Relaxed point defects in InTa7O19 (P-6c2)

Each is one defect in a periodic cell, named by the atoms that it adds and removes. Nearby atoms may have rearranged, and its site needn't be the most stable one. Unless it was free, the lattice is the bulk crystal's, which may come from another functional.

One interstitial Cu atom (CuIn6O114Ta42, charge +3), loosely relaxed in r2SCAN:
163
Lattice="9.2849 5.3606 0 0 10.7213 0 0 0 20.0114" pbc="T T T"
In 3.119 5.23 0.086
Cu 3.791 11.395 0.903
O 8.758 7.392 1.042
O 4.723 9.085 1.035
O 2.253 10.412 0.988
O 5.344 12.401 1.015
O 1.678 3.863 1.114
O 5.071 4.729 1.118
O 2.469 7.457 1.077
O 8.191 10.232 1.091
O 7.495 14.313 1.194
O 9.258 16.021 2.353
O 3.016 5.328 2.668
O 6.185 10.642 2.79
O 3.765 11.277 2.754
O 1.459 1.708 3.049
O 6.995 5.672 3.028
O 0.686 5.989 3.022
O 4.594 7.055 3.017
O 6.918 8.266 2.951
O 0.796 8.594 3.05
Ta 5.129 8.947 3.01
O 3.871 3.079 3.06
Ta 1.991 3.619 3.128
Ta 5.011 5.128 3.103
Ta 8.443 7.096 3.062
Ta 2.26 7.162 3.098
Ta 1.861 10.46 3.138
Ta 8.21 10.624 3.091
O 7.621 12.526 3.075
Ta 8.097 14.489 3.096
O 9.269 8.938 3.211
O 3.128 8.961 3.22
Ta 5.426 12.477 3.19
O 6.14 14.257 3.476
O 8.633 6.916 4.943
O 5.088 9.275 4.931
O 2.008 4.006 4.973
O 4.71 5.142 4.989
O 2.416 6.99 4.979
O 7.893 10.44 4.965
O 1.758 10.521 4.986
O 5.366 12.151 5.001
O 8.281 14.719 4.97
O 6.177 14.278 6.596
O 3.042 8.935 6.738
O 9.272 8.89 6.705
Ta 5.04 9.068 6.817
Ta 1.961 3.748 6.882
Ta 5.049 5.206 6.869
O 0.749 5.753 6.924
O 6.926 5.812 6.931
Ta 2.197 7.132 6.885
O 4.638 7.146 6.939
Ta 8.397 7.115 6.857
O 6.944 8.466 6.9
Ta 8.127 10.522 6.852
Ta 1.998 10.627 6.937
Ta 5.338 12.514 6.931
O 7.667 12.47 6.903
Ta 8.158 14.411 6.873
O 1.588 1.802 6.955
O 3.861 3.124 6.951
O 0.684 8.35 6.982
O 3.859 11.182 6.994
O 9.283 16.057 7.196
O 3.075 5.364 7.295
O 6.159 10.685 7.289
O 1.635 3.893 8.895
O 5.084 4.799 8.882
O 2.547 7.33 8.913
O 8.757 7.314 8.873
O 4.712 9.254 8.894
O 1.943 10.19 8.905
O 8.158 10.159 8.885
O 5.647 12.705 8.904
O 7.802 14.624 8.865
In 6.183 10.693 9.935
Ta 0.001 3.568 9.98
Ta 6.187 3.58 10.029
In 3.098 5.347 9.993
Ta 3.103 8.904 10.001
In 9.281 16.076 9.994
O 0.511 1.961 11.113
O 4.531 3.944 11.12
O 1.139 4.815 11.114
O 7.352 4.845 11.106
O 3.639 7.33 11.13
O 1.447 9.292 11.136
O 7.622 9.296 11.125
O 4.249 10.21 11.122
O 6.723 12.66 11.11
O 0.013 0.012 12.822
O 3.105 5.372 12.808
O 6.203 10.731 12.875
O 8.572 11.26 13.029
Ta 0.879 1.808 13.093
O 2.338 3.135 13.094
Ta 4.226 3.74 13.146
Ta 1.123 5.225 13.118
Ta 7.324 5.203 13.118
O 5.425 5.821 13.132
O 7.71 7.136 13.063
O 1.577 7.172 13.079
Ta 3.943 7.152 13.147
O 5.43 8.455 13.052
Ta 7.288 9.046 13.087
Ta 1.14 9.1 13.131
Ta 4.222 10.598 13.083
O 2.346 11.209 13.055
O 4.614 12.52 13.09
Ta 7.083 12.508 13.102
O 8.543 13.865 13.121
O 3.119 8.962 13.234
O 6.211 14.295 13.165
O 9.279 8.948 13.284
O 0.635 1.585 14.997
O 4.321 3.962 15.05
O 7.525 5.072 15.049
O 1.374 5.154 15.018
O 7.286 9.407 15.004
O 6.832 12.458 15.04
O 3.747 7.16 15.092
O 1.223 9.307 15.093
O 4.373 10.396 15.069
Ta 0.852 1.781 16.846
O 0.09 3.626 16.758
Ta 7.384 9.13 16.849
O 2.412 2.92 16.935
Ta 4.155 3.625 16.917
Ta 7.375 5.232 16.899
Ta 1.128 5.331 16.889
O 7.82 7.194 16.93
Ta 4.28 10.525 16.899
O 2.326 11.039 16.933
O 4.744 12.452 16.928
Ta 7.04 12.555 16.898
O 5.566 5.995 17.027
Ta 4.054 7.111 16.95
O 1.55 7.23 17.002
O 5.416 8.607 16.957
Ta 1.156 9.148 16.956
O 8.523 11.244 16.951
O 8.512 13.94 16.97
O 6.179 3.647 17.141
O 3.128 5.334 17.102
O 0.023 0.04 17.396
O 6.242 10.738 17.404
O 3.173 8.912 17.573
O 0.653 2.037 18.896
O 4.386 3.857 18.931
O 1.195 4.863 18.881
O 7.706 9.26 18.885
O 3.731 7.036 19.016
O 6.844 12.693 18.988
O 7.388 5.001 19.051
O 1.26 9.242 19.123
O 4.179 10.599 19.185
Ta 6.233 3.654 19.818
Ta 3.095 8.759 19.791
In 0.093 0.183 19.949
In 6.404 10.724 19.888
Ta 0.056 3.599 19.978

One interstitial Cu atom (CuIn6O114Ta42, charge -1), loosely relaxed in r2SCAN:
163
Lattice="9.2849 5.3606 0 0 10.7213 0 0 0 20.0114" pbc="T T T"
In 0.003 0.003 0.015
Ta 3.089 9.096 -0.001
Cu 3.47 3.206 0.645
O 1.487 3.599 1.15
O 8.648 7.21 1.102
O 4.759 9.344 1.125
O 8.129 10.147 1.125
O 1.957 10.371 1.11
O 5.623 12.637 1.092
O 7.997 14.568 1.103
O 5.341 4.662 1.174
O 2.541 7.636 1.166
O 3.083 5.358 2.66
O 0.013 10.707 2.798
O 6.197 10.698 2.801
O 3.872 3.148 2.961
O 0.807 5.771 3.014
O 4.609 7.113 3.023
O 6.902 8.354 3.049
O 7.796 12.5 3.032
Ta 1.927 3.764 3.127
Ta 5.068 5.154 3.08
O 6.969 5.744 3.104
Ta 8.422 7.114 3.121
Ta 2.278 7.171 3.101
O 0.777 8.451 3.119
Ta 5.095 9.04 3.111
Ta 1.982 10.602 3.145
Ta 8.182 10.599 3.106
O 3.832 11.253 3.07
Ta 5.342 12.472 3.135
Ta 8.18 14.451 3.129
O 1.538 1.804 3.17
O 9.234 8.922 3.311
O 3.119 8.972 3.342
O 6.211 14.234 3.35
O 2.024 4.009 5.009
O 4.8 5.071 4.988
O 8.625 6.934 5.027
O 2.464 6.957 4.998
O 5.143 9.35 5.004
O 1.694 10.474 5.039
O 7.91 10.481 5
O 5.537 12.294 5.019
O 8.243 14.708 5.034
O 9.273 8.923 6.75
O 3.103 8.927 6.759
O 6.19 14.265 6.766
O 3.848 3.094 6.933
Ta 1.969 3.718 6.901
Ta 5.066 5.191 6.87
O 0.777 5.806 6.937
Ta 2.252 7.134 6.882
O 4.648 7.126 6.924
Ta 8.42 7.125 6.899
Ta 5.088 9.064 6.886
Ta 1.969 10.567 6.91
Ta 8.174 10.588 6.889
Ta 5.311 12.486 6.909
Ta 8.177 14.44 6.905
O 1.55 1.783 6.974
O 6.952 5.785 6.963
O 6.939 8.42 6.97
O 0.779 8.462 6.981
O 3.844 11.179 6.976
O 7.781 12.504 6.97
O 3.094 5.344 7.273
O 6.192 10.705 7.256
O 9.281 16.07 7.323
O 1.653 3.905 8.901
O 5.06 4.816 8.892
O 2.572 7.316 8.9
O 8.739 7.33 8.916
O 4.76 9.249 8.898
O 1.985 10.196 8.922
O 8.17 10.199 8.894
O 5.639 12.67 8.904
O 7.846 14.612 8.924
In 3.097 5.347 10.004
Ta 3.095 8.919 10
Ta 9.281 8.924 10.008
In 0 10.709 10.005
In 6.189 10.703 10.007
Ta 6.187 14.289 10.006
O 0.549 1.958 11.094
O 4.533 3.912 11.108
O 1.129 4.827 11.101
O 7.295 4.847 11.097
O 3.627 7.314 11.105
O 1.433 9.245 11.099
O 7.625 9.255 11.084
O 4.21 10.189 11.083
O 6.73 12.687 11.083
O 3.096 5.352 12.737
O 6.189 10.715 12.685
O 9.282 16.072 12.72
O 7.715 7.148 13.036
O 5.41 8.476 13.035
O 2.344 11.187 13.033
O 8.524 11.168 13.033
O 4.633 12.505 13.031
O 8.514 13.815 13.031
Ta 0.865 1.765 13.112
O 2.328 3.104 13.059
Ta 4.205 3.709 13.127
Ta 1.125 5.198 13.123
Ta 7.308 5.216 13.11
O 5.431 5.835 13.062
O 1.526 7.135 13.056
Ta 3.949 7.134 13.114
Ta 1.1 9.063 13.115
Ta 7.297 9.079 13.111
Ta 4.22 10.563 13.102
Ta 7.047 12.49 13.103
O 0 3.562 13.231
O 3.089 8.93 13.239
O 6.193 14.293 13.239
O 0.656 1.59 14.988
O 4.173 4.004 15.007
O 1.39 5.089 15.003
O 7.575 5.122 14.987
O 3.702 6.962 14.999
O 1.044 9.343 14.992
O 7.231 9.353 14.979
O 4.498 10.489 14.972
O 6.845 12.297 14.974
O 9.257 8.876 16.669
O 3.05 8.99 16.664
O 6.241 14.296 16.678
Ta 0.909 1.773 16.882
Ta 4.252 3.764 16.914
Ta 1.113 5.149 16.902
Ta 7.3 5.236 16.878
Ta 3.897 7.174 16.886
O 5.37 8.495 16.892
Ta 1.072 9.036 16.891
Ta 7.286 9.07 16.885
Ta 4.229 10.582 16.868
O 8.515 11.134 16.888
O 4.695 12.526 16.88
Ta 7.035 12.477 16.876
O 2.325 3.184 16.966
O 5.363 5.774 16.97
O 1.564 7.117 16.965
O 7.599 7.143 16.951
O 2.41 11.302 16.961
O 8.542 13.753 16.954
O 0.002 0.002 17.142
O 6.189 10.708 17.238
O 3.086 5.373 17.396
O 0.86 4.724 18.848
O 3.602 7.635 18.826
O 0.477 1.914 18.863
O 4.764 3.669 18.851
O 7.381 4.814 18.871
O 7.499 9.199 18.903
O 1.408 9.369 18.877
O 4.239 10.347 18.903
O 6.872 12.585 18.917
In 2.988 5.66 19.919
Ta 9.203 8.861 19.996
In 6.2 10.703 19.989
Ta 6.333 14.229 19.991

One interstitial Cu atom (CuIn6O114Ta42, atomic moments summing to 0.8 μB), loosely relaxed in r2SCAN:
163
Lattice="9.2849 5.3606 0 0 10.7213 0 0 0 20.0114" pbc="T T T"
In 9.276 5.361 0.026
Ta 3.092 9.137 0.004
Ta 6.334 14.22 0.001
Cu 3.181 3.361 0.076
O 1.592 3.562 1.081
O 5.344 4.694 1.143
O 8.66 7.238 1.093
O 2.492 7.594 1.126
O 4.765 9.344 1.117
O 8.14 10.149 1.121
O 1.97 10.363 1.104
O 5.721 12.636 1.131
O 7.989 14.546 1.103
O 3.094 5.356 2.563
O 0.022 10.703 2.774
O 6.208 10.696 2.814
O 3.89 3.159 3.014
Ta 5.075 5.152 3.05
O 0.829 5.758 3.012
O 4.61 7.113 3.017
Ta 1.963 3.761 3.117
O 6.969 5.762 3.077
Ta 8.425 7.107 3.13
Ta 2.291 7.155 3.119
O 0.794 8.44 3.118
O 6.921 8.373 3.058
Ta 5.101 9.048 3.12
Ta 8.188 10.581 3.122
O 3.847 11.243 3.059
Ta 5.344 12.488 3.131
O 7.828 12.488 3.054
Ta 8.203 14.432 3.138
O 1.564 1.8 3.154
O 9.266 8.912 3.223
Ta 1.99 10.609 3.159
O 3.123 8.965 3.29
O 6.231 14.242 3.346
O 2.026 4.005 4.993
O 4.805 5.092 4.971
O 2.479 6.945 4.998
O 8.646 6.954 5.02
O 5.131 9.343 5.008
O 7.936 10.441 5.005
O 1.713 10.463 5.038
O 5.567 12.28 5.016
O 8.261 14.718 5.03
O 6.202 14.268 6.75
O 0.003 3.554 6.761
Ta 5.072 5.189 6.846
O 3.105 8.921 6.764
O 3.864 3.095 6.922
Ta 1.983 3.714 6.894
O 0.783 5.801 6.942
O 6.959 5.791 6.948
Ta 2.255 7.131 6.892
O 4.657 7.127 6.937
Ta 8.423 7.121 6.901
Ta 5.09 9.062 6.893
Ta 1.985 10.571 6.917
Ta 8.183 10.575 6.897
Ta 5.332 12.484 6.892
Ta 8.187 14.435 6.9
O 1.576 1.781 6.971
O 0.779 8.445 6.981
O 6.95 8.427 6.974
O 3.862 11.172 6.975
O 7.778 12.495 6.961
O 3.103 5.34 7.266
O 0.007 10.707 7.308
O 6.202 10.7 7.272
O 1.668 3.901 8.902
O 5.069 4.812 8.887
O 2.575 7.305 8.905
O 8.754 7.321 8.915
O 4.759 9.252 8.908
O 1.983 10.186 8.922
O 8.182 10.193 8.901
O 5.654 12.676 8.901
O 7.851 14.616 8.92
Ta 0.008 3.56 10.002
In 3.107 5.34 9.99
Ta 3.094 8.916 10.004
In 6.192 10.711 9.996
Ta 6.188 14.292 9.991
In 9.283 16.065 10.015
O 0.542 1.959 11.107
O 4.528 3.917 11.111
O 1.131 4.819 11.11
O 7.296 4.838 11.107
O 3.622 7.311 11.116
O 1.439 9.251 11.111
O 7.633 9.256 11.092
O 4.205 10.181 11.097
O 6.719 12.684 11.092
O 6.186 10.71 12.71
O 9.28 16.071 12.739
O 3.09 5.35 12.759
O 7.721 7.136 13.048
O 5.415 8.457 13.034
O 8.528 11.183 13.032
O 4.614 12.501 13.034
O 8.507 13.83 13.044
Ta 0.853 1.77 13.118
O 2.323 3.099 13.065
Ta 4.199 3.705 13.112
Ta 1.116 5.203 13.116
Ta 7.307 5.196 13.119
O 5.428 5.825 13.073
O 1.521 7.138 13.06
Ta 3.951 7.13 13.111
Ta 1.106 9.068 13.126
Ta 7.292 9.061 13.095
Ta 4.21 10.566 13.097
O 2.329 11.176 13.052
Ta 7.051 12.489 13.097
O 3.093 8.925 13.274
O 9.279 8.928 13.261
O 6.182 14.283 13.251
O 0.652 1.599 15.005
O 4.169 3.996 15.017
O 1.383 5.097 15.015
O 7.543 5.108 15.012
O 3.697 6.954 15.012
O 1.035 9.337 15.01
O 7.23 9.343 14.98
O 4.501 10.478 14.975
O 6.843 12.315 14.981
O 9.257 8.861 16.733
O 3.025 9.002 16.701
O 6.242 14.309 16.784
Ta 0.935 1.762 16.885
Ta 4.259 3.788 16.9
Ta 1.112 5.131 16.895
Ta 7.287 5.274 16.894
Ta 3.878 7.187 16.88
O 5.345 8.512 16.911
Ta 1.038 9.007 16.899
Ta 7.284 9.094 16.867
Ta 4.237 10.579 16.854
O 8.491 11.09 16.892
O 4.724 12.529 16.857
Ta 7.009 12.469 16.876
O 2.319 3.218 16.978
O 5.331 5.761 16.982
O 1.569 7.1 16.974
O 7.545 7.159 16.972
O 2.448 11.353 16.987
O 8.544 13.701 16.978
O 9.282 5.364 17.144
O 6.18 10.702 17.283
O 3.082 5.38 17.458
O 0.48 1.925 18.865
O 4.643 3.567 18.918
O 0.88 4.826 18.918
O 7.367 4.818 18.888
O 3.584 7.601 18.861
O 7.52 9.189 18.913
O 1.401 9.374 18.878
O 4.216 10.35 18.914
O 6.86 12.585 18.924
In 2.799 5.828 19.893
Ta 9.174 8.862 19.993
In 6.213 10.714 19.993

One interstitial Cu atom (CuIn6O114Ta42, charge +2, atomic moments summing to 1 μB), loosely relaxed in r2SCAN:
163
Lattice="9.2849 5.3606 0 0 10.7213 0 0 0 20.0114" pbc="T T T"
In 0.062 0.062 0.064
Cu 3.639 2.872 0.877
O 1.896 3.745 1.015
O 5.252 4.859 1.047
O 4.7 9.242 1.05
O 5.371 12.78 0.996
O 2.507 7.343 1.065
O 8.832 7.356 1.134
O 1.978 10.25 1.103
O 7.799 14.508 1.072
O 8.472 10.1 1.179
O 6.22 10.703 2.447
O 3.127 5.374 2.673
O 0.036 10.672 2.711
O 3.879 3.085 2.868
Ta 5.115 5.242 3.013
O 6.969 5.865 3.011
O 4.694 7.183 2.992
O 0.665 8.261 3
O 7.006 8.541 3.046
O 3.955 11.144 3.046
O 7.645 12.442 3.046
O 1.641 1.819 3.059
O 0.817 5.686 3.079
Ta 2.228 7.134 3.092
Ta 8.445 7.118 3.105
Ta 5.062 9.099 3.071
Ta 8.157 10.484 3.106
Ta 2.043 10.668 3.119
Ta 5.458 12.481 3.117
Ta 8.186 14.395 3.054
Ta 1.961 3.807 3.172
O 3.056 8.937 3.207
O 6.203 14.297 3.239
O 0.035 3.518 3.391
O 4.844 5.105 4.937
O 2.174 3.976 5.013
O 2.476 6.95 4.972
O 8.67 6.888 4.988
O 5.135 9.372 4.954
O 1.713 10.457 4.974
O 7.869 10.483 4.991
O 5.515 12.311 4.981
O 8.222 14.68 4.958
O 0.021 3.567 6.655
O 3.112 8.914 6.709
O 6.185 14.267 6.719
Ta 5.089 5.217 6.818
Ta 8.17 14.444 6.842
O 1.551 1.764 6.944
Ta 1.991 3.693 6.923
O 0.78 5.813 6.939
O 6.974 5.791 6.912
Ta 2.25 7.127 6.861
O 4.682 7.141 6.907
Ta 8.445 7.135 6.864
O 6.966 8.446 6.926
O 0.786 8.473 6.919
Ta 5.092 9.08 6.858
Ta 1.972 10.541 6.873
Ta 8.185 10.579 6.879
O 3.86 11.152 6.934
Ta 5.321 12.488 6.907
O 7.779 12.505 6.948
O 3.845 3.05 6.984
O 6.2 10.709 7.25
O 3.117 5.342 7.261
O 0 10.701 7.283
O 1.649 3.898 8.899
O 5.086 4.814 8.874
O 2.584 7.328 8.879
O 8.769 7.346 8.882
O 4.748 9.265 8.88
O 1.99 10.178 8.884
O 8.179 10.166 8.88
O 5.667 12.676 8.9
O 7.835 14.625 8.896
Ta 6.202 3.585 9.992
In 3.117 5.356 9.951
Ta 3.097 8.931 9.982
Ta 9.275 8.923 10.022
In 6.192 10.716 9.993
In 9.277 16.076 9.975
O 0.504 1.948 11.115
O 4.513 3.936 11.113
O 1.134 4.837 11.104
O 7.307 4.847 11.121
O 3.61 7.317 11.11
O 1.436 9.296 11.107
O 7.606 9.288 11.111
O 4.226 10.185 11.105
O 6.712 12.686 11.121
O 3.081 5.36 12.823
O 9.265 5.365 12.808
O 6.179 10.728 12.799
O 1.492 7.151 13.025
O 4.61 12.509 13.05
Ta 0.841 1.782 13.135
O 2.323 3.102 13.083
Ta 4.186 3.713 13.1
Ta 1.099 5.227 13.1
Ta 7.298 5.203 13.135
O 5.431 5.85 13.057
Ta 3.958 7.144 13.091
O 7.71 7.146 13.119
O 5.416 8.478 13.053
Ta 1.094 9.074 13.11
Ta 7.29 9.081 13.126
Ta 4.194 10.572 13.1
O 2.321 11.193 13.063
O 8.502 11.206 13.098
Ta 7.023 12.512 13.128
O 8.488 13.847 13.065
O 6.165 3.581 13.205
O 9.272 8.945 13.194
O 3.083 8.933 13.273
O 0.619 1.701 15.03
O 1.316 5.076 15.015
O 3.679 6.977 14.999
O 1.051 9.339 15.009
O 7.284 9.351 15.038
O 4.489 10.483 15.001
O 4.287 3.955 15.058
O 7.411 5.02 15.075
O 6.803 12.483 15.072
O 3.016 8.999 16.76
Ta 0.951 1.79 16.904
O 2.322 3.249 16.939
Ta 4.221 3.815 16.918
Ta 1.09 5.178 16.88
Ta 7.299 5.295 16.937
O 5.331 5.752 16.943
O 1.48 7.128 16.938
Ta 3.884 7.199 16.851
O 5.353 8.513 16.932
O 9.246 8.898 16.949
Ta 1.011 9.018 16.881
Ta 7.267 9.114 16.909
Ta 4.222 10.586 16.862
Ta 6.977 12.501 16.949
O 4.763 12.58 16.926
O 7.547 7.169 17.014
O 8.447 11.139 16.96
O 2.475 11.395 16.966
O 8.44 13.818 16.975
O 0.02 0.035 17.113
O 3.056 5.418 17.351
O 6.153 10.718 17.371
O 6.188 3.641 17.529
O 0.588 1.903 18.905
O 1.06 4.917 18.949
O 3.599 7.397 18.878
O 1.385 9.321 18.875
O 4.133 10.256 18.903
O 7.483 5.055 19.007
O 7.537 9.26 19.003
O 4.246 3.787 19.109
O 6.854 12.557 19.082
Ta 6.294 3.638 19.783
In 2.977 5.509 19.908
Ta 9.258 8.934 19.918
Ta 3.047 8.968 19.978
In 6.05 10.724 19.994

One interstitial Ag atom (AgIn6O114Ta42, charge +1), loosely relaxed in r2SCAN:
163
Lattice="9.2849 5.3606 0 0 10.7213 0 0 0 20.0114" pbc="T T T"
Ag 3.098 1.792 0.597
O 1.741 3.813 1.065
O 5.07 4.842 1.093
O 8.751 7.328 1.097
O 2.551 7.357 1.099
O 4.748 9.272 1.099
O 8.185 10.198 1.098
O 2.017 10.319 1.069
O 5.529 12.663 1.063
O 7.838 14.617 1.094
O 3.088 5.364 2.704
O 0.004 10.716 2.712
O 6.193 10.72 2.716
O 0.775 5.806 3.045
O 0.763 8.466 3.038
O 7.743 12.509 3.041
O 1.57 1.794 3.063
O 3.861 3.112 3.063
Ta 5.065 5.214 3.113
O 6.957 5.807 3.053
Ta 2.241 7.149 3.116
O 4.65 7.148 3.052
Ta 8.424 7.138 3.115
O 6.952 8.457 3.051
Ta 5.081 9.083 3.112
Ta 8.167 10.578 3.117
O 3.857 11.19 3.054
Ta 8.171 14.454 3.117
O 0.004 3.57 3.212
Ta 1.978 3.755 3.157
O 3.092 8.942 3.225
Ta 1.965 10.576 3.153
Ta 5.353 12.495 3.155
O 6.188 14.285 3.204
O 2.02 4.017 5.016
O 4.81 5.093 4.995
O 2.458 6.974 4.996
O 8.661 6.972 4.995
O 5.104 9.376 4.994
O 1.704 10.466 5.014
O 7.912 10.463 4.996
O 5.561 12.324 5.014
O 8.2 14.722 4.995
O 0.003 3.573 6.748
O 6.188 14.291 6.749
O 3.093 8.934 6.753
Ta 1.982 3.724 6.92
Ta 5.076 5.225 6.89
O 6.955 5.82 6.944
Ta 2.235 7.144 6.891
Ta 8.425 7.146 6.889
O 4.662 7.152 6.942
O 6.95 8.46 6.946
Ta 5.078 9.089 6.886
Ta 1.979 10.582 6.917
Ta 8.17 10.583 6.896
Ta 5.328 12.507 6.918
Ta 8.172 14.448 6.894
O 1.568 1.789 6.961
O 3.851 3.093 6.962
O 0.765 5.821 6.958
O 0.759 8.46 6.953
O 3.86 11.181 6.957
O 7.757 12.51 6.954
O 3.098 5.361 7.263
O 9.282 5.36 7.265
O 6.191 10.719 7.265
O 1.659 3.916 8.91
O 5.071 4.833 8.898
O 2.567 7.332 8.901
O 8.756 7.336 8.899
O 4.747 9.275 8.9
O 1.97 10.199 8.908
O 8.163 10.194 8.9
O 5.658 12.689 8.908
O 7.842 14.637 8.901
Ta 6.194 3.578 10.015
In 3.098 5.363 10.015
In 9.284 5.362 10.013
Ta 3.098 8.929 10.011
Ta 9.28 8.935 10.017
In 6.189 10.717 10.013
O 0.53 1.966 11.108
O 4.535 3.919 11.109
O 1.12 4.836 11.111
O 7.313 4.84 11.109
O 3.632 7.33 11.11
O 1.443 9.272 11.113
O 7.627 9.272 11.11
O 4.22 10.195 11.108
O 6.723 12.693 11.11
O 3.095 5.361 12.741
O 0.001 10.72 12.742
O 6.191 10.722 12.741
Ta 0.861 1.779 13.12
O 2.326 3.113 13.064
Ta 4.204 3.715 13.119
Ta 1.122 5.212 13.128
Ta 7.312 5.214 13.124
O 5.434 5.835 13.065
O 1.53 7.148 13.065
Ta 3.956 7.141 13.122
O 7.719 7.148 13.063
O 5.422 8.473 13.064
Ta 1.11 9.076 13.125
Ta 7.299 9.077 13.123
Ta 4.216 10.574 13.118
O 2.339 11.195 13.062
O 8.529 11.193 13.064
O 4.623 12.509 13.063
Ta 7.052 12.5 13.126
O 8.517 13.833 13.066
O 0 3.575 13.252
O 6.19 3.576 13.253
O 3.096 8.937 13.255
O 0.625 1.609 15.011
O 4.173 4.013 15.009
O 1.384 5.1 15.019
O 7.581 5.097 15.011
O 3.715 6.977 15.012
O 1.085 9.365 15.019
O 7.276 9.372 15.012
O 4.487 10.46 15.01
O 6.819 12.333 15.017
O 0.005 3.572 16.797
O 6.189 3.576 16.788
O 3.094 8.941 16.806
Ta 0.864 1.774 16.888
Ta 4.203 3.723 16.888
Ta 1.123 5.213 16.9
Ta 7.312 5.215 16.887
Ta 3.955 7.141 16.889
Ta 1.104 9.075 16.901
Ta 7.302 9.078 16.891
Ta 4.225 10.573 16.885
Ta 7.048 12.499 16.899
O 2.328 3.115 16.961
O 5.429 5.829 16.957
O 1.53 7.149 16.965
O 7.719 7.148 16.958
O 5.419 8.48 16.953
O 2.343 11.198 16.962
O 8.526 11.187 16.964
O 4.632 12.51 16.962
O 8.513 13.833 16.963
O 3.096 5.365 17.302
O 9.284 5.361 17.303
O 6.193 10.719 17.308
O 0.576 1.958 18.924
O 4.506 3.882 18.922
O 7.287 4.849 18.911
O 1.114 4.855 18.935
O 3.651 7.341 18.916
O 7.63 9.246 18.915
O 1.424 9.258 18.934
O 4.209 10.241 18.927
O 6.746 12.693 18.933
Ta 6.198 3.583 20
In 3.102 5.377 20
In 9.27 5.354 20
Ta 3.099 8.927 19.996
Ta 9.277 8.933 20.001
In 6.204 10.71 19.998

One interstitial Ag atom (AgIn6O114Ta42, charge +3), loosely relaxed in r2SCAN:
163
Lattice="9.2849 5.3606 0 0 10.7213 0 0 0 20.0114" pbc="T T T"
In 3.12 5.211 0.074
Ag 3.693 11.62 0.855
O 8.749 7.381 1.049
O 4.643 9.081 1.05
O 2.143 10.402 0.992
O 5.453 12.574 1.026
O 1.689 3.835 1.107
O 5.07 4.75 1.113
O 2.432 7.447 1.074
O 8.197 10.228 1.074
O 7.538 14.356 1.197
O 9.234 16.035 2.424
O 3.013 5.332 2.665
O 6.162 10.673 2.701
O 3.774 11.236 2.895
O 3.86 3.054 3.041
O 6.967 5.711 3.034
O 0.657 5.976 3.014
O 4.607 7.083 3.017
O 6.919 8.346 2.969
Ta 5.085 8.987 3.015
O 1.463 1.708 3.052
Ta 1.995 3.615 3.13
Ta 5.013 5.165 3.097
Ta 2.215 7.148 3.092
Ta 8.42 7.12 3.072
O 0.763 8.583 3.062
Ta 8.174 10.599 3.09
O 7.611 12.522 3.1
Ta 8.082 14.49 3.115
O 3.084 8.943 3.234
O 9.275 8.943 3.211
Ta 1.833 10.453 3.181
Ta 5.425 12.482 3.23
O 6.127 3.555 3.461
O 8.621 6.926 4.949
O 5.071 9.321 4.926
O 2.013 4.003 4.972
O 4.706 5.136 4.985
O 2.398 6.977 4.973
O 7.862 10.439 4.963
O 1.698 10.509 5.015
O 5.427 12.171 5.035
O 8.255 14.734 4.989
O 6.173 14.283 6.629
O 3.032 8.943 6.722
O 9.261 8.895 6.696
Ta 5.028 9.081 6.819
Ta 1.95 3.75 6.882
Ta 5.04 5.21 6.864
O 0.744 5.756 6.917
O 6.907 5.83 6.933
Ta 2.2 7.135 6.877
Ta 8.38 7.121 6.862
O 4.614 7.154 6.92
O 6.927 8.473 6.895
Ta 8.122 10.529 6.854
O 7.674 12.472 6.922
Ta 8.159 14.409 6.885
O 1.583 1.804 6.959
O 3.851 3.125 6.95
O 0.687 8.36 6.989
Ta 1.984 10.629 6.958
O 3.852 11.182 6.983
Ta 5.327 12.522 6.959
O 9.268 16.065 7.221
O 3.069 5.365 7.294
O 6.153 10.691 7.304
O 1.631 3.895 8.891
O 5.075 4.806 8.884
O 2.543 7.335 8.907
O 8.745 7.324 8.874
O 4.699 9.248 8.88
O 1.943 10.195 8.913
O 8.157 10.161 8.881
O 5.637 12.707 8.92
O 7.798 14.631 8.873
In 6.183 10.691 9.936
Ta 0 3.568 9.981
Ta 6.186 3.589 10.034
In 3.099 5.348 9.986
In 9.274 5.36 9.996
Ta 3.1 8.897 10.007
O 0.516 1.959 11.106
O 4.531 3.945 11.121
O 1.146 4.817 11.111
O 7.349 4.854 11.108
O 3.644 7.317 11.123
O 1.444 9.283 11.13
O 7.626 9.295 11.118
O 4.26 10.204 11.109
O 6.733 12.668 11.104
O 3.111 5.37 12.811
O 0.019 10.728 12.815
O 6.209 10.729 12.854
O 5.439 8.451 13.046
O 2.353 11.206 13.045
O 8.575 11.249 13.027
Ta 0.884 1.803 13.089
O 2.344 3.13 13.086
Ta 4.23 3.734 13.14
Ta 1.131 5.221 13.115
Ta 7.33 5.203 13.121
O 5.433 5.821 13.128
Ta 3.953 7.148 13.141
O 7.721 7.135 13.062
O 1.578 7.165 13.08
Ta 7.296 9.048 13.083
Ta 1.144 9.094 13.129
Ta 4.228 10.595 13.079
O 4.62 12.517 13.081
Ta 7.089 12.506 13.091
O 8.549 13.86 13.112
O 3.125 8.955 13.208
O 6.216 14.294 13.163
O 0.002 3.583 13.274
O 0.649 1.582 14.994
O 4.32 3.956 15.046
O 1.388 5.135 15.015
O 7.534 5.066 15.047
O 7.3 9.403 14.996
O 4.386 10.38 15.047
O 6.841 12.448 15.025
O 3.755 7.151 15.085
O 1.24 9.304 15.083
Ta 0.865 1.766 16.844
O 0.098 3.611 16.76
Ta 7.392 9.113 16.84
O 2.42 2.914 16.939
Ta 4.171 3.609 16.908
Ta 7.377 5.224 16.9
Ta 1.143 5.313 16.884
Ta 4.05 7.101 16.943
O 7.823 7.182 16.926
O 5.424 8.592 16.946
Ta 4.3 10.506 16.887
O 2.342 11.031 16.931
O 8.55 11.243 16.944
O 4.75 12.439 16.913
Ta 7.063 12.546 16.881
O 5.567 5.982 17.027
O 1.58 7.213 16.986
Ta 1.169 9.136 16.95
O 8.529 13.924 16.953
O 6.19 3.633 17.115
O 3.142 5.317 17.117
O 0.032 0.027 17.375
O 6.265 10.73 17.363
O 3.18 8.899 17.553
O 0.653 2.01 18.901
O 4.398 3.82 18.938
O 1.203 4.846 18.883
O 7.712 9.251 18.874
O 7.394 4.979 19.036
O 3.733 7.027 19.021
O 6.862 12.687 18.968
O 1.265 9.221 19.099
O 4.257 10.554 19.109
Ta 6.233 3.632 19.844
Ta 3.091 8.731 19.8
In 6.432 10.744 19.872
In 0.065 0.147 19.959
Ta 0.058 3.578 19.974
